Relaxed structures: Fm-3m CsF(100) on R-3 CaPtF6(11-20)

5 cells of CsF(100) on 2 of CaPtF6(11-20), with [001] along [1-10-1]; the film is strained by +1.9% and −3.0% in the plane and +0.6% along its normal. The learned potential PET-MAD placed the film on the substrate, for up to three pairs of terminations. DFT then relaxed up to 6 Å on each side of the interface, with the rest of the substrate held and the rest of the film rigid, and the same atoms of each slab alone.

The interface (16 Ca, 35 Cs, 131 F and 16 Pt atoms), relaxed in r2SCAN+rVV10:
198
Lattice="5.7775 0 0 2.6653 15.1372 0 0 0 56" pbc="T T F"
F 3.405 6.731 7.456
F 4.737 14.3 7.456
F 3.165 1.841 8.064
F 4.498 9.41 8.064
F 5.996 7.046 8.221
F 7.329 14.615 8.221
Pt 2.979 0.059 8.884
Pt 4.311 7.628 8.884
Ca 3.573 3.832 9.089
Ca 4.906 11.401 9.089
F 1.263 0.657 9.645
F 2.595 8.226 9.645
F 5.606 3.251 9.712
F 6.938 10.819 9.712
F 4.121 5.902 9.757
F 5.454 13.47 9.757
F 3.931 0.885 10.397
F 5.263 8.454 10.397
F 1.2 5.446 10.535
F 2.533 13.015 10.535
F 2.401 3.14 10.791
F 3.733 10.709 10.791
Ca 5.769 0.011 11.341
Ca 7.102 7.579 11.341
Pt 0.673 3.782 11.399
Pt 2.006 11.351 11.399
F 4.716 4.403 12.011
F 6.049 11.972 12.011
F 5.985 2.096 12.223
F 7.317 9.665 12.223
F 3.25 6.915 12.36
F 4.583 14.484 12.36
F 1.544 4.359 13.02
F 2.876 11.927 13.02
F 3.196 1.724 13.077
F 4.528 9.292 13.077
F 5.927 6.95 13.204
F 7.259 14.519 13.204
Pt 2.889 0 13.912
Ca 3.555 3.784 13.912
Pt 4.221 7.569 13.912
Ca 4.888 11.353 13.912
F 1.184 0.619 14.621
F 2.516 8.187 14.621
F 3.888 5.851 14.768
F 5.221 13.42 14.768
F 5.489 3.125 14.882
F 6.822 10.694 14.882
F 3.843 0.659 15.476
F 5.176 8.228 15.476
F 1 5.501 15.59
F 2.332 13.07 15.59
F 2.371 3.166 15.738
F 3.704 10.734 15.738
Ca 0 0 16.446
Pt 0.666 3.784 16.446
Ca 1.333 7.569 16.446
Pt 1.999 11.353 16.446
F 4.739 4.403 17.154
F 6.071 11.972 17.154
F 6.11 2.067 17.302
F 7.443 9.636 17.302
F 3.267 6.909 17.416
F 4.599 14.478 17.416
F 1.621 4.444 18.01
F 2.954 12.012 18.01
F 3.222 1.717 18.124
F 4.555 9.286 18.124
F 5.927 6.95 18.272
F 7.259 14.519 18.272
Pt 2.889 0 18.98
Ca 3.555 3.784 18.98
Pt 4.221 7.569 18.98
Ca 4.888 11.353 18.98
F 1.184 0.619 19.688
F 2.516 8.187 19.688
F 3.888 5.851 19.836
F 5.221 13.42 19.836
F 5.489 3.125 19.95
F 6.822 10.694 19.95
F 3.843 0.659 20.544
F 5.176 8.228 20.544
F 1 5.501 20.658
F 2.332 13.07 20.658
F 2.371 3.166 20.805
F 3.704 10.734 20.805
Ca 0 0 21.514
Pt 0.666 3.784 21.514
Ca 1.333 7.569 21.514
Pt 1.999 11.353 21.514
F 4.74 4.368 22.219
F 4.674 14.455 22.237
F 6.133 2.064 22.338
F 6.084 11.94 22.27
F 3.277 6.902 22.438
F 7.418 9.652 22.38
F 3.05 11.95 23.033
F 3.462 1.406 23.129
F 1.628 4.416 23.07
F 5.877 6.889 23.355
F 4.457 9.095 23.365
F 7.259 14.315 23.455
Pt 5.456 14.932 23.934
Ca 3.541 3.544 23.975
Pt 4.14 7.33 24.118
Ca 4.999 11.135 24.114
F 1.028 0.471 24.32
F 4.624 13.353 24.791
F 3.825 5.572 24.855
F 2.418 7.756 24.887
F 5.316 2.891 25.058
F 7.106 12.425 25.092
F 6.496 9.748 25.25
F 2.265 2.629 25.482
F 3.426 10.558 25.542
F 3.619 0.172 25.654
Ca 2.553 14.319 25.82
F 4.923 7.703 25.858
F 0.989 4.931 26.365
Pt 7.484 10.991 26.359
Pt 0.716 3.005 26.631
Ca 6.923 7.233 26.735
F 0.44 1.071 26.918
F 5.783 11.433 27.123
F 2.621 12.456 27.31
F 1.965 9.459 27.525
F 4.992 3.376 27.753
F 1.911 3.094 28.11
F 6.579 7.202 28.792
Cs 3.58 1.673 30.114
Cs 3.572 7.677 30.144
Cs 6.353 10.869 30.175
Cs 6.375 4.464 30.344
Cs 3.43 13.734 30.311
F 6.32 13.725 30.375
F 3.468 10.566 30.498
F 0.677 1.482 30.573
F 3.487 4.889 30.571
F 3.489 7.687 33.145
F 6.327 10.621 33.223
F 3.562 1.607 33.306
Cs 3.439 10.731 33.342
F 3.395 13.712 33.313
Cs 6.284 13.772 33.297
Cs 0.674 1.62 33.367
Cs 3.505 4.589 33.361
F 6.392 4.755 33.365
Cs 6.377 7.674 33.38
F 0.68 1.629 36.317
Cs 3.569 1.629 36.317
F 3.524 4.656 36.317
Cs 6.413 4.656 36.317
Cs 3.479 7.684 36.317
F 6.368 7.684 36.317
F 3.434 10.711 36.317
Cs 6.323 10.711 36.317
Cs 3.39 13.739 36.317
F 6.279 13.739 36.317
Cs 0.68 1.629 39.309
F 3.569 1.629 39.309
Cs 3.524 4.656 39.309
F 6.413 4.656 39.309
F 3.479 7.684 39.309
Cs 6.368 7.684 39.309
Cs 3.434 10.711 39.309
F 6.323 10.711 39.309
F 3.39 13.739 39.309
Cs 6.279 13.739 39.309
F 0.68 1.629 42.301
Cs 3.569 1.629 42.301
F 3.524 4.656 42.301
Cs 6.413 4.656 42.301
Cs 3.479 7.684 42.301
F 6.368 7.684 42.301
F 3.434 10.711 42.301
Cs 6.323 10.711 42.301
Cs 3.39 13.739 42.301
F 6.279 13.739 42.301
Cs 0.687 1.637 45.301
Cs 3.531 4.664 45.301
Cs 6.375 7.691 45.301
Cs 3.441 10.719 45.301
Cs 6.285 13.746 45.301
F 3.571 1.633 45.373
F 6.415 4.661 45.373
F 3.481 7.688 45.373
F 6.325 10.716 45.373
F 3.392 13.743 45.373
F 0.676 1.628 48.211
F 3.52 4.655 48.211
F 6.364 7.683 48.211
F 3.431 10.71 48.211
F 6.275 13.737 48.211
Cs 3.567 1.629 48.329
Cs 6.412 4.657 48.329
Cs 3.478 7.684 48.329
Cs 6.322 10.712 48.329
Cs 3.389 13.739 48.329

The strained slab of Fm-3m CsF(100) alone (35 Cs and 35 F atoms), relaxed in r2SCAN+rVV10:
70
Lattice="5.7775 0 0 2.6653 15.1372 0 0 0 32" pbc="T T F"
Cs 3.508 1.595 6.975
Cs 6.352 4.616 6.979
Cs 3.418 7.649 6.957
Cs 6.258 10.677 6.989
Cs 3.323 13.697 6.965
F 0.617 1.584 7.095
F 3.462 4.625 7.086
F 6.305 7.648 7.095
F 3.368 10.676 7.089
F 6.211 13.706 7.1
F 3.51 1.602 9.941
F 6.364 4.603 9.946
F 3.42 7.649 9.933
F 3.32 13.688 9.939
Cs 0.628 1.58 10.021
Cs 3.475 4.626 10.019
Cs 6.314 7.638 10.02
Cs 3.369 10.666 10.02
F 6.252 10.674 9.953
Cs 6.212 13.704 10.022
F 0.622 1.583 13.031
Cs 3.51 1.583 13.031
F 3.466 4.61 13.031
Cs 6.354 4.61 13.031
Cs 3.421 7.638 13.031
F 6.31 7.638 13.031
F 3.376 10.665 13.031
Cs 6.265 10.665 13.031
Cs 3.332 13.692 13.031
F 6.22 13.692 13.031
Cs 0.622 1.583 16.023
F 3.51 1.583 16.023
Cs 3.466 4.61 16.023
F 6.354 4.61 16.023
F 3.421 7.638 16.023
Cs 6.31 7.638 16.023
Cs 3.376 10.665 16.023
F 6.265 10.665 16.023
F 3.332 13.692 16.023
Cs 6.22 13.692 16.023
F 0.622 1.583 19.015
Cs 3.51 1.583 19.015
F 3.466 4.61 19.015
Cs 6.354 4.61 19.015
Cs 3.421 7.638 19.015
F 6.31 7.638 19.015
F 3.376 10.665 19.015
Cs 6.265 10.665 19.015
Cs 3.332 13.692 19.015
F 6.22 13.692 19.015
Cs 0.629 1.59 22.016
Cs 3.473 4.618 22.016
Cs 6.317 7.645 22.016
Cs 3.383 10.673 22.016
Cs 6.227 13.7 22.016
F 3.513 1.587 22.087
F 6.356 4.614 22.087
F 3.423 7.642 22.087
F 6.267 10.669 22.087
F 3.334 13.697 22.087
F 0.618 1.581 24.925
F 3.462 4.609 24.925
F 6.306 7.636 24.925
F 3.373 10.664 24.925
F 6.217 13.691 24.925
Cs 3.509 1.583 25.043
Cs 6.353 4.611 25.043
Cs 3.42 7.638 25.043
Cs 6.264 10.665 25.043
Cs 3.33 13.693 25.043
